Relaxed point defects in Hf4N4AsTe (P-1)

Each is one defect in a periodic cell, named by the atoms that it adds and removes. Nearby atoms may have rearranged, and its site needn't be the most stable one. Unless it was free, the lattice is the bulk crystal's, which may come from another functional.

Te in place of one N atom (As8Hf32N31Te9, charge +2, atomic moments summing to 0.6 μB), relaxed in r2SCAN:
80
Lattice="-9.0459 -2.0034 -6.1987 -1.8122 10.0506 6.1925 9.0482 6.0401 -6.2115" pbc="T T T"
N 1.844 4.077 -9.569
N -1.753 4.078 -9.485
N -3.545 2.066 -9.129
N 0.009 6.091 -9.106
Hf -3.593 4.078 -8.424
Hf 0.057 4.107 -8.424
Hf 0.003 8.09 -8.443
As -5.511 4.812 -6.265
As 1.929 4.901 -6.271
Te -5.396 0.98 -6.224
Te -1.781 3.393 -6.161
Te 5.409 6.492 -6.189
As 1.792 7.433 -6.209
Te -1.813 8.772 -6.212
As -1.813 12.816 -6.247
Hf -3.919 4.045 -4.2
Hf 0.304 4.112 -4.208
Hf 7.263 8.053 -4.067
Hf -7.25 0.064 -4.016
Hf -3.583 0.073 -4.031
Hf 3.72 4.039 -4.034
Hf -7.298 4.075 -4.009
Hf 0.015 8.042 -3.976
Hf 3.606 8.007 -4.048
Hf -3.633 8.068 -4.012
Hf -0.007 12.113 -4.014
Hf 3.642 12.117 -4.038
Hf -3.55 12.151 -4.045
N -3.487 5.885 -3.353
N -3.575 10.078 -3.39
N 3.597 10.056 -3.393
N -7.235 2.069 -3.298
N -3.506 2.16 -3.282
N -0.136 5.904 -3.332
N 3.637 6.034 -3.288
N -7.253 6.101 -3.334
N 0.001 10.048 -3.336
N 7.239 10.066 -3.336
N -0.136 2.242 -3.245
N -5.401 0.078 -2.974
N -5.499 4.046 -2.952
N 1.905 4.038 -2.983
N 5.438 8.054 -2.972
N -9.098 4.087 -2.927
N -5.364 8.04 -2.881
N 1.789 8.011 -2.886
N -1.789 12.112 -2.899
N 1.825 12.112 -2.939
N 5.427 12.082 -2.93
N -1.812 8.066 -2.807
Hf -9.101 6.103 -2.285
Hf 5.402 10.041 -2.276
Hf 1.846 10.094 -2.266
Hf 5.456 14.093 -2.26
Hf 1.832 14.151 -2.279
Hf -5.427 2.03 -2.179
Hf 1.782 2.062 -2.215
Hf -5.413 6.035 -2.215
Hf 1.868 6.036 -2.217
Hf -5.353 10.108 -2.236
Hf -1.825 10.127 -2.219
Hf -1.8 1.84 -2.082
Hf -1.871 6.221 -2.128
Te -3.458 3.656 -0.189
Te -7.247 5.356 -0.053
Te 3.633 12.979 -0.057
As 0.121 1.258 -0.003
Te 0.04 5.19 -0.047
As -3.652 6.911 -0.026
As 3.617 9.362 -0.018
As -3.615 9.473 -0.022
Te 0.004 11.02 -0.001
Hf -1.857 6.03 2.153
Hf -1.84 10.116 2.157
Hf 1.851 10.103 2.206
N -5.408 8.112 2.827
N -1.836 8.1 2.759
N 1.861 12.083 2.924
N -3.596 10.073 3.301
N -0.041 10.141 3.261

Te in place of one N atom (As8Hf32N31Te9, charge -2, atomic moments summing to 0.6 μB), loosely relaxed in r2SCAN:
80
Lattice="-9.0459 -2.0034 -6.1987 -1.8122 10.0506 6.1925 9.0482 6.0401 -6.2115" pbc="T T T"
N 1.831 4.044 -9.645
N -1.725 4.052 -9.579
N -3.555 2.05 -9.204
N 0.021 6.068 -9.125
Hf -3.56 4.051 -8.503
Hf 0.054 4.073 -8.485
Hf 0.009 8.078 -8.496
As -5.379 4.699 -6.252
As 1.875 4.882 -6.253
Te -5.299 0.882 -6.217
Te -1.768 3.436 -6.213
Te 5.441 6.601 -6.192
As 1.791 7.439 -6.232
Te -1.831 8.065 -6.232
Te 1.809 11.227 -6.239
As -1.806 12.158 -6.25
Hf -7.277 0.069 -4.063
Hf -3.813 4.028 -4.093
Hf 3.683 4.002 -4.054
Hf 0.199 4.09 -4.115
Hf 3.609 7.962 -4.077
Hf 7.317 8.05 -4.143
Hf -3.52 12.088 -4.133
Hf -0.053 12.056 -4.067
Hf 3.651 12.115 -4.053
Hf -3.545 0.048 -3.952
Hf -7.266 4.116 -3.977
Hf -3.662 8.03 -3.997
Hf 0.004 8 -3.949
N -7.226 2.069 -3.351
N -3.573 5.951 -3.361
N 3.604 10.034 -3.431
N -3.576 10.057 -3.407
N 7.248 10.051 -3.386
N -0.098 2.154 -3.293
N -0.091 5.934 -3.26
N 3.629 6.011 -3.309
N -0.007 10.008 -3.332
N -3.527 2.105 -3.247
N -7.233 6.083 -3.228
N -5.416 0.042 -2.964
N 5.449 8.028 -3.033
N 1.814 12.083 -2.987
N -5.468 4.021 -2.923
N 1.868 4.04 -2.942
N -9.103 4.054 -2.926
N 1.821 8.007 -2.915
N -5.399 8.05 -2.851
N 5.423 12.045 -2.931
N -1.799 12.075 -2.915
N -1.845 8.039 -2.844
Hf 5.402 9.995 -2.327
Hf -5.364 10.112 -2.258
Hf 1.855 10.078 -2.282
Hf 1.808 14.102 -2.296
Hf -5.422 1.986 -2.196
Hf 1.733 2.07 -2.173
Hf -9.156 6.05 -2.202
Hf -5.376 6.022 -2.154
Hf 1.873 6.042 -2.201
Hf -1.841 10.077 -2.229
Hf 5.484 14.054 -2.167
Hf -1.898 6.123 -2.14
Hf -1.77 1.946 -2.048
Te -3.25 4.041 -0.295
Te 3.536 12.774 -0.068
As 0.089 2.131 -0.013
Te 0.027 6.82 0
As -3.696 7.084 -0.027
As 3.548 9.266 -0.026
As -3.59 9.616 0.009
Te -0.006 11.068 0.012
Hf -1.882 6.033 2.129
Hf -1.848 10.103 2.227
Hf 1.816 10.066 2.263
N -1.859 8.07 2.827
N -5.413 8.082 2.875
N 1.832 12.075 2.936
N -0.045 10.096 3.35
N -3.577 10.075 3.411
